Relaxed point defects in Ca4ZrN4 (P-1)

Each is one defect in a periodic cell, named by the atoms that it adds and removes. Nearby atoms may have rearranged, and its site needn't be the most stable one. Unless it was free, the lattice is the bulk crystal's, which may come from another functional.

Sb in place of one Ca atom (Ca23N24SbZr6, charge +3), loosely relaxed in r2SCAN:
54
Lattice="8.3603 5.696 -0.0012 0.8169 -5.4453 -8.7593 -0.8204 5.9407 -8.7665" pbc="T T T"
N 0.021 0.337 -14.16
N 4.17 3.371 -14.234
Ca 2.057 1.807 -13.995
Ca 6.343 4.583 -13.797
Ca 5.135 1.792 -12.533
Ca 7.368 7.525 -12.47
Ca 1.026 -1.081 -12.339
Ca 3.304 4.624 -12.343
N 3.051 0.376 -12.143
N 7.292 3.082 -12.121
N 5.3 6.086 -12.081
N 1.265 3.113 -12.027
Zr 2.346 1.813 -10.798
Zr 8.375 1.923 -10.826
Zr 4.541 7.586 -10.807
N 1.711 -2.63 -10.498
Ca 3.746 -1.249 -10.492
Ca -0.08 4.42 -10.516
N 6.213 8.817 -10.484
Ca 6.104 4.442 -10.442
N 4.23 2.811 -10.29
N 1.347 1.13 -9.179
N 7.123 1.433 -9.081
N 3.574 6.881 -9.118
Sb 5.137 1.69 -8.788
Ca 7.42 7.387 -8.825
Ca 0.899 -1.136 -8.713
Ca 7.061 -1.11 -8.71
Ca 3.106 4.6 -8.695
N 4.665 -0.249 -8.41
N 0.792 5.087 -8.434
N 6.984 5.105 -8.346
N 4.478 2.875 -7.233
Ca 2.323 1.641 -7.084
Ca 4.612 7.401 -7.063
N 2.136 -2.52 -7.036
Ca 8.487 1.762 -7.02
N 6.556 8.864 -7.046
Zr 3.811 -1.359 -6.713
Zr -0.074 4.305 -6.725
Zr 6.102 4.258 -6.736
N 1.144 3.058 -5.517
N 5.257 5.675 -5.456
N 3.096 0.009 -5.366
N 7.273 3.083 -5.45
Ca 7.345 7.233 -5.268
Ca 5.125 1.505 -5.182
Ca 1.036 -1.367 -5.013
Ca 3.234 4.306 -4.999
Ca 2.026 1.579 -3.718
Ca 6.328 4.348 -3.575
N 4.179 2.829 -3.334
N 8.29 5.885 -3.339
Ca 2.104 1.407 -0.067

Sb in place of one Ca atom (Ca23N24SbZr6, charge +1), loosely relaxed in r2SCAN:
54
Lattice="8.3603 5.696 -0.0012 0.8169 -5.4453 -8.7593 -0.8204 5.9407 -8.7665" pbc="T T T"
N 0.088 0.458 -14.162
N 4.308 3.531 -14.193
Sb 1.85 1.797 -14.09
Ca 6.374 4.632 -13.773
Ca 5.087 1.891 -12.513
Ca 7.3 7.564 -12.514
N 1.199 2.941 -12.374
Ca 1.081 -1.081 -12.261
Ca 3.325 4.675 -12.322
N 7.301 3.128 -12.068
N 5.324 6.126 -12.119
N 3.132 0.312 -11.943
Zr 2.346 1.847 -10.851
Zr 8.448 1.881 -10.803
Zr 4.569 7.595 -10.825
N 3.984 3.097 -10.535
Ca -0.084 4.396 -10.535
Ca 6.046 4.449 -10.457
N 6.287 8.77 -10.513
N 1.782 -2.646 -10.424
Ca 3.832 -1.339 -10.426
N 7.459 1.134 -9.16
N 1.352 1.208 -9.177
N 3.628 6.868 -9.132
Ca 5.161 1.634 -8.846
Ca 1.32 7.252 -8.789
Ca 7.421 7.351 -8.794
Ca 0.981 -1.093 -8.708
Ca 7.044 -1.147 -8.707
Ca 3.194 4.553 -8.718
N 0.861 4.95 -8.48
N 4.714 -0.641 -8.352
N 7.052 5.027 -8.372
Ca 2.349 1.779 -7.072
Ca 8.37 1.795 -7.098
N 4.353 3.141 -7.049
Ca 4.551 7.466 -7.022
N 6.622 8.881 -7.01
N 2.111 -2.701 -6.898
Zr 3.844 -1.382 -6.667
Zr -0.019 4.32 -6.746
Zr 6.044 4.328 -6.71
N 1.112 3.119 -5.454
N 3.042 0.082 -5.414
N 7.205 3.1 -5.448
N 5.322 5.81 -5.392
Ca 5.075 1.592 -5.229
Ca 7.339 7.288 -5.218
Ca 0.984 -1.327 -5.074
Ca 3.232 4.434 -5.047
Ca 2.063 1.617 -3.742
Ca 6.311 4.41 -3.537
N 0.032 0.158 -3.365
N 4.223 2.846 -3.337

Sb in place of one Ca atom (Ca23N24SbZr6, charge +2, atomic moments summing to 0.7 μB), loosely relaxed in r2SCAN:
54
Lattice="8.3603 5.696 -0.0012 0.8169 -5.4453 -8.7593 -0.8204 5.9407 -8.7665" pbc="T T T"
Ca 6.289 4.819 -17.444
N 0.014 0.316 -14.155
N 4.169 3.335 -14.209
Ca 2.041 1.8 -13.989
Ca 6.334 4.575 -13.79
Ca 5.106 1.829 -12.495
Ca 7.351 7.532 -12.481
Ca 1.029 -1.068 -12.314
Ca 3.293 4.642 -12.307
N 3.058 0.408 -12.13
N 1.151 3.076 -12.071
N 7.281 3.086 -12.094
N 5.302 6.123 -12.114
Zr 2.315 1.875 -10.818
Zr 8.386 1.924 -10.81
Zr 4.545 7.601 -10.815
N 1.726 -2.618 -10.491
Ca 3.766 -1.211 -10.454
N 3.998 3.168 -10.502
Ca -0.096 4.429 -10.519
N 6.223 8.813 -10.481
Ca 6.05 4.463 -10.44
N 1.387 1.143 -9.149
N 7.212 1.358 -9.059
N 3.59 6.869 -9.13
Sb 5.146 1.543 -8.903
Ca 7.445 7.376 -8.825
Ca 0.914 -1.131 -8.704
Ca 3.12 4.579 -8.697
N 0.779 5.082 -8.428
N 7.006 5.098 -8.351
N 4.807 -0.443 -8.3
N 4.532 2.814 -7.315
Ca 2.357 1.665 -7.077
Ca 4.607 7.397 -7.06
N 2.126 -2.551 -7.035
Ca 8.484 1.749 -7.014
N 6.584 8.82 -7.022
Zr 6.09 4.233 -6.765
Zr 3.809 -1.394 -6.666
Zr -0.065 4.293 -6.713
N 1.163 3.076 -5.491
N 7.26 3.088 -5.458
N 5.256 5.66 -5.467
N 3.074 0.031 -5.365
Ca 7.33 7.224 -5.251
Ca 5.123 1.505 -5.211
Ca 1.019 -1.365 -5.022
Ca 3.235 4.338 -4.973
Ca 2.032 1.601 -3.714
Ca 6.321 4.357 -3.581
N 4.18 2.857 -3.327
N 8.296 5.893 -3.341
Ca 2.119 1.401 -0.063

Sb in place of one Ca atom (Ca23N24SbZr6, charge +3), loosely relaxed in HSE06:
54
Lattice="8.3603 5.696 -0.0012 0.8169 -5.4453 -8.7593 -0.8204 5.9407 -8.7665" pbc="T T T"
N 0.023 0.337 -14.166
N 4.17 3.378 -14.247
Ca 2.056 1.81 -13.99
Ca 6.347 4.582 -13.8
Ca 5.131 1.792 -12.533
Ca 7.364 7.523 -12.472
Ca 3.305 4.632 -12.362
Ca 1.026 -1.077 -12.34
N 3.046 0.383 -12.137
N 7.288 3.081 -12.116
N 5.299 6.086 -12.08
N 1.274 3.122 -12.022
Zr 2.345 1.816 -10.795
Zr 8.372 1.927 -10.832
Zr 4.544 7.587 -10.809
N 1.699 -2.631 -10.493
Ca 3.743 -1.249 -10.495
Ca -0.074 4.416 -10.505
N 6.212 8.813 -10.483
Ca 6.099 4.436 -10.435
N 4.233 2.786 -10.271
N 1.353 1.129 -9.185
N 7.114 1.43 -9.088
N 3.582 6.874 -9.131
Sb 5.146 1.688 -8.787
Ca 7.426 7.378 -8.826
Ca 0.893 -1.131 -8.714
Ca 7.057 -1.118 -8.707
Ca 3.102 4.599 -8.688
N 4.664 -0.234 -8.412
N 0.788 5.087 -8.421
N 6.982 5.101 -8.338
N 4.498 2.861 -7.247
Ca 2.321 1.654 -7.09
Ca 4.61 7.399 -7.072
N 2.143 -2.519 -7.045
Ca 8.479 1.769 -7.017
N 6.565 8.858 -7.046
Zr 3.807 -1.358 -6.714
Zr -0.075 4.303 -6.722
Zr 6.103 4.255 -6.737
N 1.144 3.063 -5.516
N 5.253 5.668 -5.461
N 3.092 0.013 -5.38
N 7.273 3.091 -5.45
Ca 7.343 7.233 -5.258
Ca 5.12 1.51 -5.18
Ca 1.039 -1.363 -5.016
Ca 3.232 4.311 -4.985
Ca 2.022 1.58 -3.715
Ca 6.332 4.346 -3.576
N 4.18 2.828 -3.327
N 8.289 5.885 -3.326
Ca 2.114 1.4 -0.071

Sb in place of one Ca atom (Ca23N24SbZr6, charge +2, atomic moments summing to 0.7 μB), loosely relaxed in HSE06:
54
Lattice="8.3603 5.696 -0.0012 0.8169 -5.4453 -8.7593 -0.8204 5.9407 -8.7665" pbc="T T T"
Ca 6.278 4.804 -17.44
N 0.015 0.311 -14.163
N 4.168 3.338 -14.214
Ca 2.038 1.801 -13.981
Ca 6.335 4.576 -13.791
Ca 5.099 1.832 -12.49
Ca 7.35 7.528 -12.485
Ca 1.028 -1.064 -12.316
Ca 3.296 4.645 -12.309
N 3.053 0.414 -12.118
N 1.149 3.079 -12.067
N 7.277 3.085 -12.09
N 5.305 6.127 -12.11
Zr 2.313 1.882 -10.818
Zr 8.382 1.929 -10.816
Zr 4.547 7.605 -10.819
N 1.716 -2.62 -10.488
N 3.993 3.169 -10.505
Ca -0.094 4.426 -10.512
N 6.222 8.81 -10.482
Ca 3.766 -1.209 -10.449
Ca 6.044 4.46 -10.433
N 1.396 1.137 -9.157
N 7.202 1.349 -9.066
N 3.594 6.872 -9.143
Sb 5.162 1.541 -8.89
Ca 1.304 7.336 -8.833
Ca 7.451 7.368 -8.824
Ca 0.908 -1.131 -8.701
Ca 3.117 4.583 -8.713
N 0.775 5.08 -8.419
N 4.808 -0.412 -8.289
N 7.004 5.095 -8.342
N 4.552 2.797 -7.333
Ca 2.359 1.671 -7.082
Ca 4.602 7.395 -7.068
N 2.138 -2.548 -7.041
Ca 8.482 1.753 -7.016
N 6.59 8.815 -7.02
Zr 6.092 4.23 -6.766
Zr 3.815 -1.396 -6.666
Zr -0.065 4.287 -6.711
N 1.168 3.081 -5.493
N 7.262 3.094 -5.461
N 5.245 5.651 -5.475
N 3.079 0.027 -5.374
Ca 5.123 1.505 -5.206
Ca 7.328 7.223 -5.245
Ca 1.024 -1.361 -5.025
Ca 3.23 4.347 -4.953
Ca 2.032 1.598 -3.715
Ca 6.324 4.355 -3.586
N 4.18 2.86 -3.322
N 8.292 5.895 -3.33

Sb in place of one Ca atom (Ca23N24SbZr6, charge +1), relaxed in HSE06:
54
Lattice="8.3603 5.696 -0.0012 0.8169 -5.4453 -8.7593 -0.8204 5.9407 -8.7665" pbc="T T T"
N 4.108 3.271 -14.096
N 8.342 6.027 -14.132
Ca 2.009 1.781 -13.934
Ca 6.318 4.595 -13.761
Ca 5.122 1.833 -12.516
Ca 7.335 7.562 -12.486
Ca 1.021 -1.062 -12.301
Ca 3.309 4.68 -12.286
N 5.32 6.197 -12.178
N 3.036 0.411 -12.117
N 7.284 3.145 -12.082
N 1.209 3.134 -11.984
Zr 2.354 1.86 -10.797
Zr 8.347 1.974 -10.799
Zr 4.546 7.612 -10.816
N 1.703 -2.608 -10.468
Ca -0.104 4.487 -10.492
N 6.26 8.798 -10.488
Ca 3.816 -1.243 -10.434
N 4.161 2.998 -10.399
Ca 5.968 4.608 -10.344
N 3.778 6.435 -9.33
N 1.434 1.169 -9.125
N 7.023 1.441 -9.113
Sb 4.982 1.729 -8.908
Ca 7.481 7.403 -8.808
Ca 1.509 7.451 -8.838
Ca 7.018 -1.166 -8.722
Ca 0.961 -1.124 -8.668
Ca 2.988 4.453 -8.692
N 4.862 -1.956 -8.447
N 0.705 5.201 -8.385
N 7.1 5.133 -8.31
N 4.481 2.984 -7.288
Ca 4.499 7.512 -7.226
Ca 8.474 1.753 -7.056
Ca 2.354 1.676 -7.022
N 6.573 8.851 -7.029
N 2.091 -2.612 -6.931
Zr 6.102 4.313 -6.758
Zr 3.848 -1.568 -6.7
Zr -0.104 4.333 -6.699
N 1.157 3.121 -5.501
N 7.255 3.13 -5.466
N 3.133 0.077 -5.441
N 5.285 5.717 -5.448
Ca 7.278 7.255 -5.254
Ca 5.104 1.555 -5.2
Ca 1.055 -1.351 -5.036
Ca 3.244 4.364 -4.985
Ca 2.014 1.614 -3.72
Ca 6.338 4.372 -3.595
N 4.152 2.854 -3.344
N 8.261 5.929 -3.319

F in place of one N atom (Ca24FN23Zr6, charge +2), loosely relaxed in r2SCAN:
54
Lattice="8.3603 5.696 -0.0012 0.8169 -5.4453 -8.7593 -0.8204 5.9407 -8.7665" pbc="T T T"
N 4.13 3.378 -14.267
N 8.364 6.019 -14.152
Ca 2.015 1.785 -13.967
Ca 6.335 4.593 -13.775
Ca 5.106 1.854 -12.5
Ca 7.335 7.551 -12.486
Ca 1.001 -1.064 -12.29
Ca 3.274 4.634 -12.316
N 3.069 0.423 -12.121
N 1.14 3.087 -12.076
N 7.253 3.097 -12.075
N 5.259 6.133 -12.12
Zr 2.327 1.888 -10.808
Zr 8.406 1.88 -10.805
Zr 4.539 7.611 -10.8
N 1.752 -2.638 -10.475
Ca 3.702 -1.273 -10.548
N 4.025 3.088 -10.505
Ca -0.078 4.448 -10.512
Ca 6.023 4.483 -10.505
N 6.261 8.776 -10.49
N 1.503 1.032 -9.109
N 7.424 1.114 -9.124
N 3.548 6.978 -9.101
Ca 5.177 1.778 -8.858
Ca 1.243 7.269 -8.818
Ca 7.502 7.344 -8.821
Ca 0.848 -1.183 -8.699
Ca 3.191 4.601 -8.718
Ca 5.543 10.189 -8.738
F 4.808 -0.637 -8.507
N 0.866 4.968 -8.399
N 6.928 5.081 -8.395
Ca 4.622 7.395 -7.051
N 2.125 -2.57 -7.01
Ca 8.434 1.723 -7.026
Ca 2.31 1.792 -7.027
N 4.35 3.094 -7.038
N 6.579 8.822 -7.036
Zr 3.77 -1.433 -6.711
Zr -0.068 4.287 -6.691
Zr 6.045 4.299 -6.702
N 3.104 0.025 -5.459
N 1.091 3.076 -5.415
N 7.23 3.092 -5.444
N 5.298 5.759 -5.389
Ca 5.092 1.602 -5.173
Ca 7.331 7.248 -5.221
Ca 0.999 -1.364 -5.031
Ca 3.251 4.35 -5.036
Ca 2.023 1.591 -3.718
Ca 6.328 4.398 -3.539
N -0.01 0.184 -3.368
N 4.179 2.878 -3.299

F in place of one N atom (Ca24FN23Zr6), relaxed in r2SCAN:
54
Lattice="8.3603 5.696 -0.0012 0.8169 -5.4453 -8.7593 -0.8204 5.9407 -8.7665" pbc="T T T"
N 4.103 3.329 -14.164
N 8.369 5.99 -14.106
Ca 2.019 1.778 -13.925
Ca 6.292 4.583 -13.787
Ca 5.105 1.748 -12.379
Ca 7.31 7.543 -12.435
Ca 1 -1.077 -12.278
Ca 3.259 4.608 -12.25
N 2.958 0.411 -12.132
N 5.27 6.105 -12.096
N 1.105 3.092 -12.037
N 7.234 3.1 -12.032
Zr 2.285 1.875 -10.788
Zr 8.438 1.903 -10.77
Zr 4.518 7.585 -10.803
F 5.689 0.11 -10.698
Ca 3.799 -1.224 -10.554
N 1.789 -2.617 -10.498
N 3.999 3.057 -10.465
Ca -0.101 4.434 -10.457
Ca 6.011 4.469 -10.468
N 6.227 8.768 -10.462
N 1.395 1.058 -9.111
N 3.553 6.873 -9.124
N 7.657 1.247 -8.984
Ca 5.308 1.704 -8.872
Ca 1.242 7.291 -8.804
Ca 7.438 7.335 -8.791
Ca 0.869 -1.211 -8.686
Ca 7.143 -1.065 -8.739
Ca 3.186 4.55 -8.684
N 0.875 4.964 -8.361
N 6.931 5.063 -8.367
Ca 2.339 1.729 -7.053
N 2.123 -2.575 -6.988
N 4.345 3.106 -7.022
Ca 4.565 7.44 -7.044
N 6.571 8.807 -7.021
Ca 8.459 1.741 -6.91
Zr -0.081 4.267 -6.673
Zr 6.035 4.295 -6.672
Zr 3.774 -1.439 -6.598
N 3.057 0.01 -5.36
N 1.087 3.034 -5.431
N 7.209 3.103 -5.385
N 5.269 5.773 -5.395
Ca 5.104 1.544 -5.215
Ca 7.302 7.246 -5.178
Ca 3.227 4.313 -5.059
Ca 0.977 -1.354 -4.974
Ca 2.025 1.588 -3.701
Ca 6.246 4.413 -3.475
N 4.153 2.798 -3.337
N 8.337 5.856 -3.316

F in place of one N atom (Ca24FN23Zr6, charge +1, atomic moments summing to 0.3 μB), loosely relaxed in r2SCAN:
54
Lattice="8.3603 5.696 -0.0012 0.8169 -5.4453 -8.7593 -0.8204 5.9407 -8.7665" pbc="T T T"
Ca 6.315 4.782 -17.446
N 0.013 0.321 -14.184
N 4.087 3.312 -14.236
Ca 2.007 1.799 -13.993
Ca 6.263 4.657 -13.895
Ca 5.098 1.849 -12.502
Ca 7.323 7.55 -12.493
Ca 0.975 -1.064 -12.338
Ca 3.25 4.618 -12.307
N 3.036 0.416 -12.145
N 1.122 3.087 -12.077
N 7.237 3.113 -12.129
N 5.256 6.123 -12.118
Zr 8.405 1.893 -10.878
Zr 2.316 1.883 -10.824
Zr 4.527 7.614 -10.826
Ca 3.684 -1.288 -10.593
N 1.744 -2.63 -10.51
N 4.02 3.073 -10.5
Ca -0.107 4.456 -10.514
Ca 6.025 4.465 -10.531
N 6.243 8.783 -10.498
N 7.433 1.103 -9.237
N 1.447 1.057 -9.134
N 3.557 6.927 -9.129
Ca 5.212 1.753 -8.819
Ca 1.252 7.305 -8.831
Ca 7.465 7.336 -8.849
Ca 0.872 -1.19 -8.706
Ca 3.18 4.584 -8.73
N 0.857 4.991 -8.416
N 6.931 5.054 -8.41
Ca 8.353 1.67 -7.058
Ca 2.302 1.772 -7.057
Ca 4.589 7.391 -7.068
N 6.586 8.795 -7.059
N 2.139 -2.554 -7.03
N 4.331 3.112 -7.047
F 5.972 -0.001 -6.816
Zr 3.812 -1.415 -6.687
Zr -0.069 4.277 -6.717
Zr 6.034 4.299 -6.709
N 7.225 3.091 -5.463
N 3.067 0.016 -5.441
N 1.096 3.067 -5.45
N 5.289 5.767 -5.408
Ca 5.12 1.531 -5.251
Ca 7.311 7.255 -5.246
Ca 0.997 -1.374 -5.067
Ca 3.248 4.334 -5.062
Ca 2.026 1.582 -3.753
Ca 6.313 4.395 -3.551
N -0.01 0.171 -3.414
N 4.169 2.867 -3.333

F in place of one N atom (Ca24FN23Zr6, charge +2), relaxed in HSE06:
54
Lattice="8.3603 5.696 -0.0012 0.8169 -5.4453 -8.7593 -0.8204 5.9407 -8.7665" pbc="T T T"
N 4.131 3.376 -14.267
N 8.359 6.016 -14.161
Ca 2.006 1.778 -13.958
Ca 6.336 4.592 -13.774
Ca 5.107 1.847 -12.496
Ca 7.33 7.549 -12.486
Ca 1.001 -1.068 -12.301
Ca 3.278 4.633 -12.315
N 3.069 0.424 -12.119
N 1.141 3.082 -12.072
N 7.25 3.097 -12.067
N 5.257 6.135 -12.115
Zr 2.335 1.891 -10.812
Zr 8.407 1.885 -10.807
Zr 4.54 7.617 -10.805
Ca 3.695 -1.279 -10.554
N 1.743 -2.635 -10.472
N 4.023 3.091 -10.504
Ca -0.073 4.443 -10.506
Ca 6.025 4.486 -10.497
N 6.257 8.777 -10.49
N 1.512 1.032 -9.123
N 7.429 1.112 -9.134
N 3.555 6.981 -9.113
Ca 5.192 1.79 -8.864
Ca 1.251 7.273 -8.818
Ca 7.502 7.341 -8.822
Ca 0.851 -1.177 -8.692
Ca 3.183 4.602 -8.716
Ca 5.558 10.192 -8.738
F 4.802 -0.64 -8.495
N 0.86 4.974 -8.39
N 6.929 5.081 -8.383
Ca 4.621 7.395 -7.058
N 2.129 -2.571 -7.006
Ca 8.43 1.725 -7.031
Ca 2.31 1.796 -7.037
N 4.357 3.091 -7.042
N 6.583 8.819 -7.034
Zr 3.765 -1.439 -6.694
Zr -0.071 4.283 -6.692
Zr 6.042 4.295 -6.7
N 3.099 0.023 -5.46
N 1.09 3.077 -5.424
N 7.228 3.091 -5.45
N 5.298 5.758 -5.395
Ca 5.087 1.601 -5.17
Ca 7.327 7.25 -5.211
Ca 0.994 -1.365 -5.025
Ca 3.254 4.352 -5.041
Ca 2.014 1.596 -3.719
Ca 6.332 4.398 -3.548
N -0.008 0.186 -3.358
N 4.18 2.879 -3.3

F in place of one N atom (Ca24FN23Zr6, charge +1, atomic moments summing to 0.3 μB), loosely relaxed in HSE06:
54
Lattice="8.3603 5.696 -0.0012 0.8169 -5.4453 -8.7593 -0.8204 5.9407 -8.7665" pbc="T T T"
Ca 6.345 4.791 -17.45
N 4.075 3.313 -14.234
N 8.369 6.012 -14.192
Ca 2.001 1.789 -13.982
Ca 6.259 4.654 -13.893
Ca 5.095 1.848 -12.505
Ca 7.32 7.548 -12.495
Ca 0.971 -1.068 -12.347
Ca 3.255 4.617 -12.294
N 3.037 0.413 -12.14
N 1.126 3.079 -12.068
N 7.236 3.106 -12.12
N 5.253 6.129 -12.111
Zr 8.409 1.896 -10.874
Zr 2.322 1.879 -10.821
Zr 4.528 7.619 -10.826
Ca 3.677 -1.294 -10.607
N 1.744 -2.631 -10.512
N 4.018 3.069 -10.499
Ca -0.103 4.454 -10.515
Ca 6.026 4.467 -10.53
N 6.24 8.783 -10.5
N 7.439 1.114 -9.235
N 1.451 1.06 -9.14
N 3.564 6.929 -9.138
Ca 7.459 7.327 -8.85
Ca 5.227 1.777 -8.82
Ca 1.262 7.308 -8.826
Ca 0.882 -1.184 -8.706
Ca 3.17 4.583 -8.732
N 0.848 4.996 -8.409
N 6.936 5.046 -8.401
Ca 8.361 1.68 -7.054
Ca 2.307 1.775 -7.061
N 4.34 3.117 -7.051
Ca 4.589 7.395 -7.071
N 6.593 8.797 -7.063
N 2.144 -2.555 -7.025
F 5.936 -0.017 -6.836
Zr 3.803 -1.424 -6.677
Zr -0.07 4.277 -6.717
Zr 6.037 4.299 -6.707
N 1.098 3.073 -5.458
N 7.224 3.093 -5.466
N 3.063 0.003 -5.44
N 5.292 5.766 -5.414
Ca 5.114 1.529 -5.249
Ca 7.307 7.263 -5.245
Ca 0.992 -1.376 -5.054
Ca 3.255 4.336 -5.068
Ca 2.017 1.579 -3.763
Ca 6.314 4.394 -3.556
N 8.346 5.875 -3.409
N 4.165 2.863 -3.331

F in place of one N atom (Ca24FN23Zr6), relaxed in HSE06:
54
Lattice="8.3603 5.696 -0.0012 0.8169 -5.4453 -8.7593 -0.8204 5.9407 -8.7665" pbc="T T T"
N 4.097 3.328 -14.164
N 8.364 5.987 -14.115
Ca 2.009 1.772 -13.917
Ca 6.292 4.581 -13.782
Ca 5.102 1.747 -12.379
Ca 7.305 7.544 -12.438
Ca 1.001 -1.076 -12.284
Ca 3.265 4.606 -12.243
N 2.952 0.417 -12.133
N 5.269 6.109 -12.091
N 1.107 3.088 -12.032
N 7.235 3.097 -12.024
Zr 2.288 1.876 -10.789
Zr 8.444 1.907 -10.77
Zr 4.519 7.587 -10.804
F 5.677 0.104 -10.695
Ca 3.792 -1.228 -10.568
N 1.785 -2.617 -10.5
N 3.992 3.059 -10.463
Ca -0.097 4.429 -10.456
Ca 6.011 4.472 -10.467
N 6.225 8.764 -10.46
N 1.399 1.064 -9.119
N 3.557 6.873 -9.133
N 7.657 1.248 -8.995
Ca 5.312 1.715 -8.877
Ca 1.246 7.292 -8.804
Ca 7.438 7.326 -8.788
Ca 0.875 -1.204 -8.688
Ca 7.161 -1.069 -8.735
Ca 3.177 4.552 -8.685
N 0.867 4.967 -8.355
N 6.934 5.056 -8.359
Ca 2.342 1.732 -7.056
N 2.126 -2.575 -6.985
N 4.35 3.111 -7.025
Ca 4.567 7.442 -7.048
N 6.581 8.805 -7.02
Ca 8.455 1.74 -6.921
Zr -0.08 4.265 -6.673
Zr 6.035 4.295 -6.67
Zr 3.768 -1.447 -6.587
N 3.054 0 -5.36
N 1.089 3.039 -5.435
N 7.21 3.106 -5.393
N 5.273 5.771 -5.399
Ca 5.096 1.546 -5.21
Ca 7.301 7.25 -5.172
Ca 3.232 4.316 -5.058
Ca 0.973 -1.357 -4.963
Ca 2.024 1.59 -3.704
Ca 6.249 4.411 -3.476
N 4.153 2.792 -3.335
N 8.339 5.861 -3.309
